Crystal record: MgScNi (Cmcm)

MgScNi was modelled from MgScPt (Cmcm; itself a constructed crystal) by replacing Pt by Ni.

We optimised the atoms and lattice with plane-wave r2SCAN in our DFT code, keeping the symmetry. For comparison we relaxed it with PBEsol (our DFT code).

Computing times, on virtual CPUs of a shared AMD EPYC server
Method | k-points | One run
r2SCAN (our DFT code) | 9×9×6 | 54 s on 1 CPU
PBEsol (our DFT code) | 9×9×6 | 40 s on 1 CPU
mBEEF (VASP) | 9×9×6 | not given
r2SCAN+SOC (our DFT code) | 9×9×6 | 48 s on 2 CPUs
HSE06 (our DFT code) | 7×7×5 | 33 s on 4 CPUs
HISS (our DFT code) | 7×7×5 | 33 s on 4 CPUs
One run is the wall time to compute the 6-atom cell from scratch, at fixed geometry with those k-points, plus any analysis of its bands, orbitals and charges, which differs between methods.

The properties listed below are for a state with no moment on Ni. The plasma energy is the unscreened one, from the bands' slopes on the Fermi surface, which was sampled on a fine grid of its own, and not on the k-mesh. It is not the plasmon's energy, which is shifted by transitions between bands. Among metals that have been measured, Drude fits to optical data mostly come within 10% of such values for simple and noble metals. They are up to about 40% lower for transition metals and their compounds, and lower still for strongly correlated ones. The mean over directions is a root mean square. The resistivity is only the part that phonons cause in a perfect, ordered crystal, by the Boltzmann equation with harmonic phonons and no thermal expansion. In tests, half of 74 compounds measured 1.1 to 2 times r2SCAN's value, or 1.2 to 2.1 times PBEsol's, in part from their defects. A quarter measured more, carbides often several times as much, and a few about a third less than was computed. The mean over directions is the inverse of the mean conductivity, and is near a polycrystal's value.

data_MgScNi
_symmetry_space_group_name_H-M 'Cmcm'
_symmetry_Int_Tables_number 63
_cell_length_a 4.21
_cell_length_b 8.973
_cell_length_c 5.522
_cell_angle_alpha 90
_cell_angle_beta 90
_cell_angle_gamma 90
loop_
_atom_site_label
_atom_site_fract_x
_atom_site_fract_y
_atom_site_fract_z
Mg1 0 0 0
Sc1 0 0.7004 0.25
Ni1 0 0.3929 0.25

Property | r2SCAN | PBEsol
Formation energy (eV/atom) | −0.246 | −0.254
Volume per atom (Å³) | 17.38 | 16.99
Resistivity from phonons at 300 K (mean over directions), in μΩ cm | 22.9 | 24.1
Drude plasma energy (mean over directions), in eV | 4.36 | 4.20

It has no band gap in r2SCAN. It has none in HSE06 or HISS either. The machine-learned potential MACE-MPA-0 has no result, as it relaxes the crystal to another structure.

At 0 K, r2SCAN finds no imaginary vibration in a supercell of 108 atoms.